Relaxed structures: R-3c ZnCO3(10-14) on P21/c La2SiO5(10-1)

2 cells of ZnCO3(10-14) on 1 of La2SiO5(10-1), with [20-2-1] along [010]; the film is strained by +4.2% and +2.8% in the plane and −2.6% along its normal. The learned potential PET-MAD placed the film on the substrate, for up to three pairs of terminations. DFT then relaxed up to 6 Å on each side of the interface, with the rest of the substrate held and the rest of the film rigid, and the same atoms of each slab alone.

The interface (28 C, 24 La, 144 O, 12 Si and 28 Zn atoms), relaxed in r2SCAN+rVV10:
236
Lattice="7.5015 0 0 0 9.6815 0 0 0 50.4" pbc="T T F"
O 0.63 5.784 6.903
O 3.933 2.327 7.178
O 2.765 9.475 7.33
O 5.666 4.455 7.455
O 6.577 9.468 7.557
La 2.704 4.431 7.744
La 0.912 8.067 7.824
Si 6.987 5.23 7.944
Si 3.107 1.221 8.037
La 6.189 2.09 8.22
La 4.736 8.185 8.238
O 2.886 6.65 8.524
O 1.835 1.996 8.639
O 0.354 4.16 8.85
O 6.573 6.587 8.795
O 4.261 0.769 9.156
O 3.221 4.271 10.025
O 7.186 0.875 10.325
O 0.989 8.155 10.323
O 5.615 2.994 10.491
O 4.704 7.979 10.581
La 1.105 2.954 10.835
La 2.807 6.578 10.968
Si 4.332 3.73 11.117
Si 0.565 9.488 11.188
La 6.574 6.623 11.327
La 4.902 0.577 11.459
O 0.968 5.253 11.734
O 1.84 0.545 11.819
O 4.744 5.077 11.949
O 3.47 2.673 12.019
O 6.971 8.917 12.278
O 0.531 2.815 13.215
O 2.757 6.654 13.544
O 4.032 9.059 13.474
O 5.646 1.493 13.679
O 6.553 6.493 13.761
La 2.596 1.499 14.049
La 0.935 5.102 14.162
Si 6.917 2.261 14.295
Si 3.166 8.004 14.382
La 4.686 5.163 14.515
La 6.347 8.767 14.628
O 2.802 3.772 14.916
O 1.895 8.772 14.998
O 6.508 3.611 15.133
O 0.281 1.207 15.203
O 4.281 7.45 15.462
O 3.22 1.348 16.399
O 0.994 5.188 16.728
O 7.221 7.592 16.658
O 5.607 0.027 16.863
O 4.699 5.026 16.946
La 1.155 0.032 17.233
La 2.816 3.636 17.346
Si 4.335 0.794 17.48
Si 0.585 6.538 17.566
La 6.566 3.696 17.699
La 4.905 7.3 17.812
O 0.948 2.306 18.1
O 1.856 7.306 18.182
O 4.744 2.144 18.318
O 3.47 9.422 18.387
O 6.971 5.984 18.647
O 0.531 9.563 19.584
O 2.768 3.739 19.911
O 4.019 6.133 19.939
O 5.673 8.251 20.047
O 6.511 3.555 20.125
La 0.922 2.221 20.529
La 2.556 8.225 20.453
Si 6.944 9.01 20.664
La 4.624 2.148 20.838
Si 3.155 5.048 20.82
La 6.33 5.861 21.02
O 2.709 0.787 21.284
O 6.538 0.691 21.496
O 1.88 5.796 21.46
O 0.314 8.004 21.624
O 4.304 4.451 21.858
O 3.04 8.118 22.838
O 1.605 2.88 22.895
O 7.043 4.7 23.031
O 5.669 7.327 23.122
O 4.539 1.821 23.213
La 2.564 0.733 23.743
Si 0.462 3.565 23.813
La 1.183 6.685 23.767
Si 4.214 7.445 23.797
La 6.255 0.186 23.892
La 4.808 3.956 24.103
O 3.535 6.045 24.233
O 6.951 2.419 24.295
O 0.772 9.029 24.745
O 4.325 8.676 24.906
O 1.028 4.479 25.043
O 3.178 2.502 25.606
O 5.702 0.956 26.249
O 5.659 5.632 26.19
O 1.906 7.085 26.284
O 2.877 0.567 26.684
C 3.236 1.793 26.669
O 6.466 7.665 26.702
Zn 0.857 8.906 26.713
C 6.516 1.701 26.89
O 6.386 2.985 26.902
Zn 0.833 4.254 26.912
C 6.456 6.391 26.85
C 2.809 6.477 26.936
Zn 4.603 8.845 26.852
O 2.878 5.193 26.956
Zn 4.612 4.15 27.269
O 0.003 1.137 27.525
O 3.666 7.17 27.641
O 3.704 2.392 27.729
O 7.292 5.835 27.688
O 1.255 3.504 28.731
O 1.222 8.354 28.722
O 5 9.613 28.765
O 4.975 4.834 29.029
O 2.052 0.607 29.498
Zn 0.216 1.73 29.496
C 2.037 4.17 29.529
O 2.042 5.453 29.532
Zn 0.19 6.595 29.532
O 5.839 7.689 29.528
C 2.03 9.005 29.487
C 5.824 8.975 29.523
Zn 3.889 1.671 29.562
O 5.861 2.863 29.591
Zn 3.923 6.634 29.579
C 5.858 4.139 29.666
O 2.825 3.502 30.3
O 2.841 8.355 30.266
O 6.643 9.636 30.274
O 6.727 4.789 30.357
O 4.281 1.092 31.43
O 4.281 5.933 31.43
O 0.488 2.371 31.454
O 0.488 7.212 31.454
O 1.351 0.424 32.182
C 1.316 1.712 32.203
C 5.075 1.745 32.202
O 5.039 3.027 32.226
Zn 3.194 4.148 32.205
Zn 6.941 4.144 32.206
O 1.351 5.265 32.182
C 1.316 6.552 32.203
C 5.075 6.585 32.202
O 5.039 7.868 32.226
Zn 3.194 8.989 32.205
Zn 6.941 8.984 32.206
O 5.893 1.082 32.956
O 2.11 2.364 32.983
O 5.893 5.923 32.956
O 2.11 7.205 32.983
O 7.326 3.513 34.086
O 3.532 4.791 34.111
O 7.326 8.353 34.086
O 3.532 9.632 34.111
O 4.395 2.845 34.839
O 4.395 7.686 34.839
O 0.582 0.606 34.882
Zn 2.483 1.723 34.863
Zn 6.238 1.727 34.862
C 4.36 4.132 34.859
C 0.618 4.165 34.858
O 0.582 5.447 34.882
Zn 2.483 6.564 34.863
Zn 6.238 6.568 34.862
C 0.618 9.006 34.858
C 4.36 8.973 34.859
O 1.436 3.502 35.612
O 5.154 4.785 35.64
O 1.436 8.343 35.612
O 5.154 9.626 35.64
O 2.868 1.092 36.743
O 2.868 5.933 36.743
O 6.576 2.371 36.767
O 6.576 7.212 36.767
O 7.439 0.424 37.495
C 3.662 1.745 37.514
C 7.405 1.712 37.516
O 3.626 3.027 37.539
Zn 1.781 4.148 37.518
Zn 5.527 4.144 37.519
O 7.439 5.265 37.495
C 3.662 6.585 37.514
C 7.405 6.552 37.516
O 3.626 7.868 37.539
Zn 1.781 8.989 37.518
Zn 5.527 8.984 37.519
O 4.48 1.082 38.269
O 0.697 2.364 38.296
O 4.48 5.923 38.269
O 0.697 7.205 38.296
O 5.833 3.497 39.416
O 2.087 4.796 39.417
O 5.833 8.338 39.416
O 2.087 9.637 39.417
O 6.676 0.574 40.208
Zn 1.051 1.669 40.204
Zn 4.802 1.78 40.194
O 2.92 2.879 40.221
C 6.684 4.135 40.152
C 2.934 4.157 40.154
O 6.676 5.414 40.208
Zn 1.051 6.509 40.204
Zn 4.802 6.62 40.194
O 2.92 7.719 40.221
C 2.934 8.998 40.154
C 6.684 8.976 40.152
O 3.794 0.002 40.827
O 0.033 3.447 40.833
O 3.794 4.843 40.827
O 0.033 8.288 40.833
O 1.356 0.951 42.155
O 5.104 2.497 42.157
O 1.356 5.792 42.155
O 5.104 7.338 42.157
Zn 0.562 3.987 42.698
Zn 4.311 4.305 42.697
Zn 0.562 8.827 42.698
Zn 4.311 9.146 42.697
C 2.273 1.555 42.911
C 6.022 1.894 42.91
C 2.273 6.396 42.911
C 6.022 6.734 42.91
O 6.002 0.609 42.99
O 2.249 2.839 42.999
O 6.002 5.449 42.99
O 2.249 7.68 42.999
O 3.133 0.857 43.521
O 6.883 2.59 43.521
O 3.133 5.697 43.521
O 6.883 7.431 43.521

The strained slab of R-3c ZnCO3(10-14) alone (28 C, 84 O and 28 Zn atoms), relaxed in r2SCAN+rVV10:
140
Lattice="7.5015 0 0 0 9.6815 0 0 0 30.72" pbc="T T F"
O 5.628 0.905 6.714
O 1.884 2.578 6.713
O 5.63 5.75 6.709
O 1.88 7.418 6.711
O 2.777 0.597 7.239
O 2.773 5.438 7.241
C 6.492 1.591 7.33
C 2.749 1.886 7.32
O 6.524 2.88 7.256
C 6.497 6.433 7.324
C 2.745 6.727 7.32
O 6.526 7.723 7.252
Zn 0.751 4.024 7.531
Zn 4.503 4.302 7.521
Zn 0.75 8.863 7.529
Zn 4.504 9.137 7.524
O 7.408 0.985 8.08
O 3.66 2.496 8.075
O 7.409 5.828 8.079
O 3.656 7.336 8.076
O 4.968 0.011 9.389
O 1.203 3.469 9.4
O 4.97 4.853 9.387
O 1.205 8.309 9.398
O 2.073 0.589 10.019
Zn 0.192 1.689 10.028
Zn 3.944 1.792 10.019
O 5.823 2.889 10.023
O 2.073 5.432 10.022
Zn 0.19 6.53 10.028
Zn 3.944 6.631 10.019
O 5.819 7.73 10.03
C 2.061 4.152 10.082
C 5.821 4.168 10.075
C 2.065 8.991 10.078
C 5.816 9.01 10.082
O 2.907 3.507 10.812
O 6.671 4.806 10.809
O 2.909 8.346 10.811
O 6.665 9.653 10.812
O 4.295 1.105 11.93
O 4.295 5.946 11.93
O 0.502 2.384 11.954
O 0.502 7.224 11.954
O 1.365 0.437 12.682
C 1.33 1.724 12.703
C 5.089 1.758 12.701
O 5.053 3.039 12.726
Zn 3.208 4.16 12.705
Zn 6.954 4.156 12.706
O 1.365 5.278 12.682
C 1.33 6.565 12.703
C 5.089 6.598 12.701
O 5.053 7.88 12.726
Zn 3.208 9.001 12.705
Zn 6.954 8.997 12.706
O 5.907 1.095 13.456
O 2.123 2.377 13.483
O 5.907 5.936 13.456
O 2.123 7.218 13.483
O 7.339 3.525 14.586
O 3.546 4.804 14.611
O 7.339 8.366 14.586
O 3.546 9.645 14.611
O 4.409 2.857 15.338
O 4.409 7.698 15.338
O 0.595 0.619 15.382
Zn 2.497 1.736 15.363
Zn 6.252 1.74 15.362
C 4.374 4.145 15.359
C 0.632 4.178 15.358
O 0.595 5.46 15.382
Zn 2.497 6.577 15.363
Zn 6.252 6.581 15.362
C 0.632 9.019 15.358
C 4.374 8.985 15.359
O 1.449 3.515 16.112
O 5.168 4.798 16.14
O 1.449 8.356 16.112
O 5.168 9.638 16.14
O 2.882 1.105 17.243
O 2.882 5.946 17.243
O 6.59 2.384 17.267
O 6.59 7.224 17.267
O 7.453 0.437 17.995
C 7.418 1.724 18.016
C 3.676 1.758 18.014
O 3.639 3.039 18.039
Zn 1.795 4.16 18.018
Zn 5.541 4.156 18.019
O 7.453 5.278 17.995
C 3.676 6.598 18.014
C 7.418 6.565 18.016
O 3.639 7.88 18.039
Zn 1.795 9.001 18.018
Zn 5.541 8.997 18.019
O 4.494 1.095 18.769
O 0.71 2.377 18.796
O 4.494 5.936 18.769
O 0.71 7.218 18.796
O 5.847 3.51 19.916
O 2.101 4.809 19.917
O 5.847 8.351 19.916
O 2.101 9.65 19.917
O 6.69 0.586 20.707
Zn 1.065 1.681 20.704
Zn 4.816 1.792 20.694
O 2.933 2.891 20.721
C 6.697 4.148 20.652
C 2.948 4.17 20.654
O 6.69 5.427 20.707
Zn 1.065 6.522 20.704
Zn 4.816 6.633 20.694
O 2.933 7.732 20.721
C 2.948 9.01 20.654
C 6.697 8.989 20.652
O 3.808 0.015 21.327
O 0.047 3.46 21.333
O 3.808 4.856 21.327
O 0.047 8.3 21.333
O 1.37 0.964 22.655
O 5.118 2.51 22.657
O 1.37 5.805 22.655
O 5.118 7.35 22.657
Zn 0.575 3.999 23.198
Zn 4.324 4.318 23.196
Zn 0.575 8.84 23.198
Zn 4.324 9.158 23.196
C 2.287 1.568 23.411
C 6.036 1.906 23.41
C 2.287 6.409 23.411
C 6.036 6.747 23.41
O 6.016 0.621 23.49
O 2.263 2.852 23.498
O 6.016 5.462 23.49
O 2.263 7.693 23.498
O 3.147 0.87 24.021
O 6.897 2.603 24.021
O 3.147 5.71 24.021
O 6.897 7.443 24.021
